Relaxed structures: amorphous Si49Se51

A learned potential made each cell by melting and quenching, and DFT then relaxed it at 0 K.

A cell of the glass, with its volume free (51 Se and 49 Si atoms), relaxed in r2SCAN+rVV10:
100
Lattice="14.0544 0 0 0 14.0544 0 0 0 14.0544" pbc="T T T"
Se 11.095 5.613 0.077
Se 7.024 2.428 0.263
Si 8.235 0.481 0.491
Si 10.612 0.439 0.606
Se 6.567 7.896 0.899
Si 3.025 2.666 0.975
Se 1.001 13.733 1.133
Si 3.216 0.307 1.24
Se 11.051 2.579 1.35
Se 0.807 3.034 1.516
Si 0.937 5.335 1.571
Si 4.695 9.096 1.598
Si 8.931 9.891 1.732
Si 7.434 11.696 1.651
Si 10.998 10.902 1.966
Se 4.469 4.086 2.123
Si 5.331 11.203 2.487
Si 11.207 13.151 2.519
Se 8.08 4.937 2.602
Si 2.918 5.656 2.736
Si 7.759 13.821 2.654
Se 1.41 10.412 2.794
Si 7.243 7.092 2.947
Se 13.426 6.296 2.999
Si 4.261 13.253 3.03
Si 3.864 7.739 3.283
Se 11.921 9.598 3.543
Si 10.464 2.434 3.559
Se 8.926 8.486 3.574
Se 5.99 0.584 3.788
Se 13.067 13.213 3.882
Se 9.661 0.14 4.065
Si 13.628 10.963 4.064
Si 8.961 4.077 4.54
Se 5.639 6.958 4.541
Si 2.608 9.346 4.464
Se 12.505 2.628 4.55
Se 6.111 10.739 4.615
Se 2.376 5.049 4.884
Se 3.05 13.036 4.969
Si 0.461 6.275 5.078
Si 3.999 10.99 5.486
Si 1.015 8.51 5.913
Se 7.791 2.701 6.071
Si 10.192 5.256 6.17
Se 11.572 7.085 6.229
Se 13.813 10.428 6.268
Si 11.805 3.6 6.496
Si 13.185 5.469 6.847
Se 4.001 7.419 7.493
Se 7.43 9.069 7.462
Se 9.441 12.314 7.704
Si 4.333 10.905 7.813
Si 2.029 8.543 8.024
Se 11.078 2.152 8.079
Si 8.967 3.125 8.067
Se 2.307 4.65 8.15
Se 9.058 5.413 8.141
Si 5.367 8.961 8.426
Se 5.81 12.544 8.385
Si 7.634 11.135 8.465
Si 0.336 5.499 8.901
Se 2.333 10.668 8.92
Se 5.415 4.631 9.357
Se 0.622 7.683 9.645
Se 3.086 0.142 9.836
Si 10.006 12.001 9.9
Si 3.337 5.283 10.095
Se 12.03 11.026 10.057
Si 8.179 2.847 10.305
Se 13.908 4.043 10.611
Se 8.27 10.726 10.623
Se 5.518 8.737 10.704
Se 6.655 1.188 10.791
Se 11.498 6.891 10.975
Se 9.962 14.032 10.976
Si 3.788 7.306 11.1
Si 6.794 4.466 11.162
Se 10.147 3.196 11.525
Si 1.905 4.419 11.783
Si 2.902 0.491 11.949
Se 7.959 6.302 11.911
Se 13.357 1.118 12.07
Si 10.074 5.425 12.08
Si 12.355 11.634 12.245
Si 5.777 2.695 12.337
Se 0.564 11.555 12.396
Si 11.598 13.842 12.57
Si 3.326 2.689 12.692
Si 0.92 13.772 12.889
Se 4.433 6.054 13.027
Si 12.698 6.758 12.954
Si 2.646 7.552 13.061
Si 0.895 5.998 13.331
Se 4.368 13.505 13.517
Se 7.756 12.5 13.562
Se 9.459 9.117 13.661
Se 3.274 9.582 13.941
Si 11.526 10.141 13.851
Se 13.302 8.692 13.995

A cell of the glass, with its volume free (51 Se and 49 Si atoms), relaxed in r2SCAN+rVV10:
100
Lattice="14.3573 0 0 0 14.3573 0 0 0 14.3573" pbc="T T T"
Si 9.534 10.451 0.093
Se 11.776 10.111 0.18
Si 8.777 13.957 0.314
Se 8.518 8.403 0.406
Si 7.431 1.538 0.538
Si 2.811 11.153 0.529
Si 4.924 8.175 0.744
Se 4.468 12.622 0.935
Si 6.726 9.638 1.08
Se 0.613 11.616 1.086
Se 12.008 5.739 1.348
Si 5.029 5.864 1.334
Si 11.866 1.411 1.483
Se 3.03 9.145 1.614
Si 13.925 2.48 1.739
Si 8.793 12.022 1.778
Si 2.898 4.984 1.935
Si 12.16 13.497 1.866
Se 8.606 3.196 2.065
Se 3.165 1.139 2.551
Si 6.648 2.016 2.661
Si 14.316 13.127 2.722
Si 0.906 0.941 2.945
Si 12.982 4.33 2.887
Se 7.213 10.809 2.997
Si 10.318 2.011 3.158
Se 6.283 5.715 3.233
Se 1.873 6.626 3.214
Si 10.37 12.958 3.292
Si 3.247 3.249 3.452
Se 7.068 0.212 3.936
Si 5.522 3.645 3.914
Se 0.056 9.755 4.134
Si 0.347 5.268 4.186
Se 11.414 3.654 4.411
Si 9.355 0.372 4.551
Si 13.895 11.947 4.757
Si 1.539 3.458 5.046
Se 0.423 1.484 5.131
Si 11.553 12.04 5.12
Se 10.621 9.982 5.662
Se 6.356 3.104 5.973
Se 13.913 6.505 6.067
Se 5.1 6.796 6.153
Si 0.268 8.868 6.189
Se 0.77 12.658 6.59
Se 11.444 13.862 6.557
Se 2.43 9.013 6.814
Se 2.383 3.956 7.098
Si 6.353 5.119 7.054
Se 8.583 5.572 7.204
Se 7.545 9.295 7.636
Si 1.039 5.665 7.752
Si 11.339 9.66 7.784
Si 13.362 13.507 7.791
Se 13.62 9.646 8.068
Si 4.71 6.979 8.421
Si 2.422 7.428 8.488
Si 8.647 7.479 8.485
Se 14.08 1.238 8.576
Se 10.926 7.576 8.557
Se 5.387 4.912 9.11
Se 10.55 11.264 9.194
Se 13.782 5.16 9.271
Si 6.176 8.594 9.371
Si 12.549 12.29 9.643
Se 3.734 1.391 9.777
Se 5.108 10.468 10.128
Se 11.299 3.185 10.489
Se 1.61 8.075 10.515
Si 13.001 1.627 10.569
Se 7.742 7.462 10.599
Se 2.654 4.775 10.992
Si 0.7 6.019 10.967
Se 11.744 14.033 11.052
Se 7.044 2.664 11.223
Se 13.813 11.211 11.183
Se 6.181 13.481 11.251
Si 2.548 2.461 11.429
Si 5.289 1.197 11.488
Si 0.366 1.895 12.212
Se 8.866 11.128 12.301
Si 4.656 10.185 12.374
Se 13.617 6.767 12.584
Se 2.511 10.93 12.629
Si 11.092 3.691 12.748
Si 13.16 12.887 12.66
Se 4.838 7.96 12.8
Se 9.157 4.84 13.07
Si 7.48 12.807 13.098
Se 3.892 1.788 13.202
Se 0.639 14.204 13.188
Si 7.39 3.356 13.364
Se 11.143 1.589 13.635
Si 12.833 4.926 13.709
Se 5.757 4.968 13.68
Si 5.928 11.343 14.002
Si 0.192 3.408 14.071
Se 2.063 4.754 14.213
Si 11.519 12.427 14.259

A cell of the glass, with its volume free (51 Se and 49 Si atoms), relaxed in r2SCAN+rVV10:
100
Lattice="13.8618 0 0 0 13.8618 0 0 0 13.8618" pbc="T T T"
Si 2.37 9.325 0.385
Si 2.027 11.617 0.73
Si 3.831 13.097 0.762
Se 0.402 8.36 1.052
Se 1.383 4.065 1.33
Se 8.416 12.967 1.38
Se 4.02 8.252 1.61
Si 8.847 1.317 1.689
Si 3.421 2.94 1.696
Si 6.987 3.743 1.655
Se 12.852 0.605 1.846
Se 4.909 4.703 1.797
Se 8.456 5.489 1.837
Se 8.158 9.299 1.956
Se 11.596 11.042 2.3
Si 1.388 11.47 2.93
Se 4.535 13.636 2.918
Si 10.933 1.294 2.959
Se 11.317 7.386 3.039
Si 10.173 9.381 3.008
Si 0.796 9.221 3.147
Se 7.358 2.188 3.276
Si 13.854 13.232 3.54
Si 1.269 4.146 3.619
Si 2.789 8.043 3.59
Se 11.173 3.434 3.802
Si 2.813 2.435 3.911
Si 3.388 12.022 4.073
Si 12.878 8.382 4.404
Se 5.253 10.67 4.382
Si 11.954 12.104 4.355
Si 2.148 6.036 4.63
Se 10.375 13.728 4.716
Si 1.425 0.716 4.801
Si 13.213 3.557 4.876
Se 5.796 6.677 4.878
Se 9.498 9.828 5.135
Si 4.409 8.695 5.215
Se 4.35 2.977 5.569
Si 11.729 10.065 5.647
Si 0.226 6.867 5.71
Si 4.05 5.222 5.902
Se 2.669 13.06 6.022
Se 13.82 1.781 6.224
Se 12.792 5.162 6.517
Se 8.422 2.391 6.592
Se 9.106 5.789 6.826
Se 1.27 8.453 7.039
Se 6.545 13.201 6.97
Si 6.985 6.65 7.056
Se 7.137 8.9 7.404
Si 4.849 9.009 7.536
Si 8.264 0.503 7.878
Se 11.552 9.554 7.888
Si 5.068 5.678 8.078
Si 9.078 3.851 8.201
Se 3.993 10.975 8.261
Se 10.134 13.113 8.341
Si 13.69 9.175 8.652
Se 11.104 3.017 8.955
Si 5.652 12.437 8.989
Se 4.115 7.492 9.074
Se 0.815 3.407 9.195
Se 2.257 0.015 9.423
Se 4.475 2.303 9.382
Se 0.663 11.153 9.429
Se 12.03 6.085 9.805
Se 7.736 1.167 10.008
Si 5.544 4.285 9.971
Si 7.862 4.283 10.146
Se 7.963 6.613 10.12
Se 7.007 10.962 10.123
Si 2.314 2.073 10.29
Si 13.476 7.704 10.475
Si 9.502 13.609 10.492
Si 4.44 13.857 10.593
Si 13.673 4.782 10.758
Si 10.95 2.82 11.282
Se 1.264 6.398 11.412
Si 0.734 10.491 11.616
Si 8.195 12.114 11.703
Se 11.163 0.595 11.81
Se 4.926 5.275 11.961
Se 12.71 9.236 11.961
Se 2.696 9.318 11.963
Si 8.959 3.707 12.159
Si 6.906 6.489 12.153
Se 2.201 2.298 12.529
Se 12.721 3.657 12.498
Se 9.736 10.659 12.54
Si 6.046 1.318 12.691
Se 6.484 8.605 12.842
Se 0.529 12.307 12.98
Se 10.191 7.354 13.183
Si 8.702 5.658 13.43
Si 6.977 13.174 13.422
Si 8.633 8.979 13.601
Si 7.765 2.468 13.739
Se 5.287 11.642 13.655
Si 3.996 1.439 13.812

A cell of the glass, with its volume free (51 Se and 49 Si atoms), relaxed in r2SCAN+rVV10:
100
Lattice="14.0786 0 0 0 14.0786 0 0 0 14.0786" pbc="T T T"
Se 10.635 1.571 0.451
Se 5.503 1.845 0.459
Se 7.635 6.66 0.47
Si 11.494 13.5 0.523
Se 2.596 13.97 0.616
Se 1.866 5.672 0.77
Se 11.367 9.918 0.835
Si 13.59 10.337 0.914
Si 7.326 10.37 0.975
Si 5.435 11.698 1.042
Se 4.513 7.805 1.494
Si 4.861 13.941 1.465
Se 0.176 8.389 1.909
Si 6.802 8.238 2.118
Se 11.266 4.742 2.317
Se 0.403 11.871 2.358
Si 11.051 2.447 2.56
Se 8.447 11.648 2.626
Si 12.688 13.271 2.59
Se 0.857 2.535 2.651
Se 4.704 10.939 3.17
Si 13.082 1.384 3.348
Se 9.051 1.966 3.644
Si 4.549 0.301 3.757
Se 9.791 7.661 3.985
Se 4.22 2.546 4.107
Se 6.718 5.137 4.109
Si 6.691 11.638 4.116
Si 2.112 1.712 4.405
Si 10.505 5.454 4.413
Se 11.508 12.504 4.41
Se 2.532 13.539 4.38
Si 8.654 3.97 4.641
Se 6.357 13.764 4.991
Se 0.172 5.773 5.329
Se 12.848 9.258 5.483
Si 13.327 1.319 5.667
Si 12.153 4.963 6.016
Si 9.254 8.853 5.959
Si 7.275 10.305 5.993
Si 12.76 13.22 6.289
Se 1.217 2.198 6.415
Si 6.895 5.573 6.359
Se 11.689 2.736 6.606
Si 13.714 7.543 6.738
Se 5.3 9.361 6.73
Se 9.157 13.267 6.803
Se 7.893 3.463 6.855
Si 11.247 9.937 7.011
Se 0.55 11.981 6.954
Si 8.267 7.249 7.321
Se 5.02 5.904 7.613
Si 11.076 12.339 7.681
Si 7.805 11.693 7.806
Si 12.079 6.329 7.876
Se 1.391 8.372 8.049
Si 9.832 4.006 8.078
Si 6.185 7.836 8.22
Si 9.888 6.239 8.602
Se 11.779 9.001 9.121
Se 9.112 10.351 9.202
Si 0.805 12.185 9.217
Se 6.41 12.707 9.259
Se 13.224 4.996 9.367
Se 3.024 11.57 9.567
Si 13.995 8.693 9.803
Si 10.615 13.212 9.897
Se 0.887 0.269 10.003
Se 11.493 1.266 10.149
Si 9.778 2.807 10.063
Se 7.739 1.791 10.206
Si 8.255 13.639 10.389
Si 6.569 7.898 10.56
Se 7.232 5.728 10.804
Si 14.067 6.546 10.835
Si 13.747 10.826 10.823
Se 2.192 5.81 10.884
Si 9.464 6.136 10.856
Si 2.684 13.34 10.989
Si 8.296 9.394 11.23
Se 4.483 0.629 11.269
Si 11.871 12.063 11.596
Se 10.311 4.229 11.833
Se 4.923 8.186 12.033
Se 9.978 8.065 12.052
Se 7.788 13.237 12.599
Se 1.841 8.753 12.671
Se 1.845 2.705 12.904
Si 2.665 4.852 12.893
Se 12.979 6.429 12.853
Si 0.671 10.732 12.969
Si 8.357 11.029 13.02
Se 13.169 13.525 12.953
Se 4.907 4.7 13.076
Si 2.445 12.27 13.071
Si 3.683 1.442 13.236
Se 4.382 11.103 13.216
Si 10.582 11.555 13.504
Si 5.525 6.825 13.832
Si 0.637 7.375 14.022

A cell of the glass, with its volume free (51 Se and 49 Si atoms), relaxed in r2SCAN+rVV10:
100
Lattice="13.9554 0 0 0 13.9554 0 0 0 13.9554" pbc="T T T"
Se 3.851 2.998 0.135
Si 11.244 5.205 0.114
Si 10.639 8.933 0.091
Si 0.65 7.106 0.175
Se 11.389 2.908 0.298
Se 5.388 12.93 0.358
Se 2.141 0.014 0.6
Si 7.365 0.001 0.862
Si 12.684 8.156 1.018
Si 9.146 12.491 1.033
Se 5.407 7.891 1.149
Si 8.068 10.479 1.439
Se 1.294 10.835 1.428
Si 2.714 1.889 1.827
Se 1.865 6.268 1.984
Si 0.579 2.666 2.092
Se 11.934 6.231 2.097
Se 9.773 9.201 2.235
Si 4.884 12.219 2.496
Si 13.862 9.415 2.609
Se 13.543 0.668 2.694
Se 10.45 13.067 2.833
Se 7.279 1 3.015
Si 2.819 11.188 3.127
Si 6.578 10.755 3.216
Si 5.57 8.643 3.321
Si 1.411 7.895 3.548
Si 5.306 0.062 3.95
Si 3.776 1.824 3.944
Se 10.634 2.854 3.981
Se 0.064 3.871 3.978
Si 3.373 9.11 4.054
Se 4.255 4.063 4.195
Se 12.717 10.491 4.243
Si 12.727 2.016 4.333
Si 8.789 13.554 4.321
Se 6.349 7.025 4.783
Se 1.92 12.458 4.847
Se 10.025 7.501 5.057
Si 7.401 11.787 5.168
Si 9.479 1.576 5.475
Se 0.409 7.183 5.486
Se 2.836 1.489 6.015
Se 7.705 2.939 5.987
Si 13.282 9.136 5.996
Se 5.782 13.206 6.021
Si 8.013 7.837 6.134
Se 12.985 0.819 6.28
Si 3.452 3.661 6.332
Se 3.751 9.483 6.292
Si 2.232 11.154 6.746
Si 11.124 8.574 6.772
Si 7.99 10.17 6.853
Se 10.233 10.691 6.989
Si 10.98 1.412 7.207
Se 12.045 5.191 7.413
Se 1.664 4.37 7.544
Se 5.084 4.627 7.638
Se 0.267 10.412 7.666
Si 8.519 3.929 7.926
Si 8.362 6.337 7.972
Si 10.812 3.494 8.26
Si 10.664 6.841 8.303
Se 3.335 12.367 8.406
Se 6.426 10.467 8.538
Se 10.09 13.872 8.687
Si 3.291 5.353 8.845
Se 2.68 7.541 9.133
Se 7.55 2.797 9.687
Se 13.826 13.517 9.749
Se 7.196 6.793 9.875
Si 9.439 1.569 10.186
Si 2.077 13.147 10.176
Si 9.485 10.092 10.295
Se 11.179 3.011 10.479
Se 10.958 6.841 10.543
Si 7.368 10.793 10.683
Se 3.533 0.875 10.844
Se 13.923 5.658 10.838
Si 8.949 7.911 10.879
Se 3.576 4.788 11.033
Si 2.069 6.534 11.095
Se 6.959 13.053 11.085
Se 12.826 10.146 11.542
Si 13.621 12.245 11.68
Si 8.816 0.159 11.927
Se 1.892 11.781 11.987
Se 0.577 2.245 12.096
Se 5.785 9.685 12.058
Si 10.641 10.481 12.256
Se 2.19 8.079 12.747
Si 2.568 1.505 12.854
Si 10.394 12.671 13.003
Si 13.403 5.448 13.055
Si 8.896 7.621 13.17
Se 12.524 13.463 13.339
Se 7.849 1.687 13.397
Se 8.989 5.396 13.73
Si 13.641 3.289 13.945
Si 7.054 8.992 13.863

A cell of the glass, with its volume free (51 Se and 49 Si atoms), relaxed in r2SCAN+rVV10:
100
Lattice="14.1917 0 0 0 14.1917 0 0 0 14.1917" pbc="T T T"
Si 8.457 5.462 0.201
Se 5.522 2.701 0.321
Se 12.376 5.499 0.422
Se 1.823 6.853 0.417
Se 7.881 7.704 0.412
Si 9.686 0.916 0.538
Se 5.323 10.609 0.502
Si 3.163 11.407 0.658
Si 11.498 13.598 0.679
Se 13.465 0.624 0.778
Se 2.992 13.638 1.262
Si 6.769 4.325 1.43
Si 10.409 4.814 1.355
Se 9.637 10.539 1.42
Se 7.804 14.152 1.592
Se 14.045 10.016 1.777
Si 10.489 2.575 1.949
Si 13.629 4.216 1.857
Si 5.125 5.848 1.946
Si 1.465 5.28 2.037
Si 12.712 2.099 2.363
Si 11.002 12.088 2.437
Si 1.886 10.774 2.47
Se 6.081 7.597 3.06
Si 3.432 4.824 3.265
Si 2.056 12.94 3.335
Si 14.003 13.346 3.341
Se 4.952 1.464 3.366
Si 12.955 11.29 3.381
Se 5.754 11.868 3.37
Si 9.742 5.531 3.493
Si 7.73 4.181 3.605
Se 10.374 7.766 3.593
Si 8.529 0.186 3.805
Se 14.002 5.665 3.768
Se 2.868 9.239 3.777
Si 9.248 2.389 3.917
Se 13.053 0.955 4.359
Se 10.025 12.771 4.381
Si 5.341 13.765 4.649
Si 3.788 2.938 4.665
Si 12.324 7.372 4.741
Si 4.337 10.668 4.793
Se 3.108 6.299 4.978
Si 5.353 6.88 5.114
Si 12.847 9.699 5.175
Si 3.387 12.762 5.36
Se 1.831 2.17 5.558
Si 6.671 4.926 5.609
Si 10.222 4.885 5.702
Se 7.262 0.02 5.751
Se 7.815 9.667 5.819
Se 10.399 2.622 5.903
Si 5.599 9.063 6.032
Si 4.917 3.682 6.602
Se 11.969 6.029 6.617
Se 0.484 10.054 6.553
Se 11.213 10.11 6.758
Se 8.412 5.633 6.921
Se 12.915 13.419 7.287
Se 2.507 13.144 7.439
Si 2.687 1.247 7.494
Si 13.01 11.166 7.678
Se 4.929 1.736 7.819
Se 3.85 5.353 7.835
Si 7.52 9.78 8.062
Se 13.46 2.514 8.279
Se 5.279 9.331 8.266
Se 8.138 11.832 8.886
Se 8.761 8.135 9.088
Si 1.213 1.874 9.282
Si 13.008 13.438 9.564
Se 10.549 3.731 9.916
Se 13.093 11.16 9.95
Si 3.71 4.987 10.078
Si 12.811 3.606 10.198
Se 10.883 14.08 10.278
Se 0.092 5.325 10.526
Se 0.784 14.156 10.529
Si 1.8 3.761 10.686
Se 3.343 7.181 10.722
Si 7.529 11.101 10.972
Se 5.252 11.303 10.974
Se 5.423 4.017 11.159
Si 8.442 8.963 11.174
Si 10.851 1.899 11.338
Se 8.401 5.402 12.11
Se 10.503 9.161 12.149
Se 12.869 2.459 12.186
Si 7.257 7.381 12.412
Si 4.857 7.619 12.41
Se 9.004 1.899 12.746
Si 4.509 9.96 12.679
Se 2.238 2.974 12.831
Se 2.327 10.626 12.834
Se 8.291 12.262 12.757
Si 4.255 4.069 13.148
Se 12.069 12.118 13.233
Si 10.093 10.998 13.42
Si 4.016 6.247 14.128
